Relaxed point defects in Nb3AlC2 (P63/mmc)

Each is one defect in a periodic cell, named by the atoms that it adds and removes. Nearby atoms may have rearranged, and its site needn't be the most stable one. Unless it was free, the lattice is the bulk crystal's, which may come from another functional.

One C vacancy (Al18C35Nb54), relaxed in r2SCAN:
107
Lattice="-9.3375 0 0 4.6688 -8.0866 0 0 0 19.2217" pbc="T T T"
Nb -3.112 -5.391 0.007
Nb 0 -5.392 0.004
Nb 3.112 -5.391 0.007
Nb -7.78 -2.695 0.004
Nb -4.669 -2.695 0.003
Nb -1.557 -2.695 0.004
Nb -6.225 0 0.003
Nb -3.113 0 0.003
Nb 0 -0.001 0.007
C -3.112 -7.189 1.332
C 0 -7.189 1.333
C 3.112 -7.189 1.332
C -4.669 -4.491 1.332
C -1.557 -4.493 1.332
C 1.557 -4.493 1.332
C -6.225 -1.797 1.333
C -3.113 -1.797 1.333
C 0 -1.796 1.332
Nb -4.669 -6.29 2.574
Nb -1.556 -6.289 2.574
Nb 1.556 -6.289 2.574
Nb -6.226 -3.594 2.574
Nb -3.112 -3.594 2.574
Nb 0 -3.594 2.568
Nb -7.782 -0.899 2.574
Nb -4.669 -0.899 2.573
Nb -1.556 -0.899 2.574
Al -4.669 -8.083 4.822
Al -1.558 -8.086 4.822
Al 1.558 -8.086 4.822
Al -6.222 -5.393 4.822
Al -3.116 -5.393 4.822
Al 0 -5.376 4.821
Al -4.669 -2.697 4.822
Al -1.544 -2.703 4.821
Al 1.544 -2.703 4.821
Nb -4.669 -6.29 7.086
Nb -1.557 -6.29 7.062
Nb 1.557 -6.29 7.062
Nb -6.224 -3.595 7.062
Nb -3.113 -3.595 7.062
Nb 0 -3.594 7.097
Nb -7.781 -0.897 7.062
Nb -4.669 -0.899 7.065
Nb -1.556 -0.897 7.062
C -3.11 -7.189 8.295
C 0 -7.191 8.296
C 3.11 -7.189 8.295
C -4.669 -4.49 8.295
C -1.574 -4.503 8.304
C 1.574 -4.503 8.304
C -6.223 -1.796 8.296
C -3.115 -1.796 8.296
C 0 -1.776 8.304
Nb -1.564 -8.082 9.625
Nb 1.564 -8.082 9.625
Nb -3.079 -5.372 9.589
Nb 0 -5.4 9.64
Nb 3.079 -5.372 9.589
Nb -7.773 -2.691 9.64
Nb -4.669 -2.704 9.625
Nb -1.564 -2.691 9.64
Nb 0 -0.039 9.589
C -4.669 -0.899 10.944
C -1.558 -6.293 10.952
C 1.558 -6.293 10.952
C -6.221 -3.594 10.952
C -3.116 -3.594 10.952
C 0 -3.594 10.958
C -7.779 -0.896 10.952
C -1.558 -0.896 10.952
Nb -3.114 -7.187 12.164
Nb 0 -7.193 12.182
Nb 3.114 -7.187 12.164
Nb -4.669 -4.494 12.164
Nb -1.567 -4.499 12.166
Nb 1.567 -4.499 12.166
Nb -6.22 -1.794 12.182
Nb -3.117 -1.794 12.182
Nb 0 -1.784 12.166
Al -4.669 -8.068 14.418
Al -1.59 -8.067 14.403
Al 1.59 -8.067 14.403
Al -6.209 -5.4 14.418
Al -3.129 -5.4 14.418
Al 0 -5.388 14.412
Al -4.669 -2.735 14.403
Al -1.554 -2.697 14.412
Al 1.554 -2.697 14.412
Nb -3.114 -7.187 16.668
Nb 0 -7.188 16.658
Nb 3.114 -7.187 16.668
Nb -4.669 -4.494 16.668
Nb -1.556 -4.492 16.665
Nb 1.556 -4.492 16.665
Nb -6.225 -1.797 16.658
Nb -3.112 -1.797 16.658
Nb 0 -1.797 16.665
C -4.669 -6.29 17.907
C -1.555 -6.289 17.902
C 1.555 -6.289 17.902
C -6.227 -3.593 17.902
C -3.111 -3.593 17.902
C 0 -3.594 17.901
C -7.781 -0.9 17.902
C -4.669 -0.899 17.897
C -1.556 -0.9 17.902
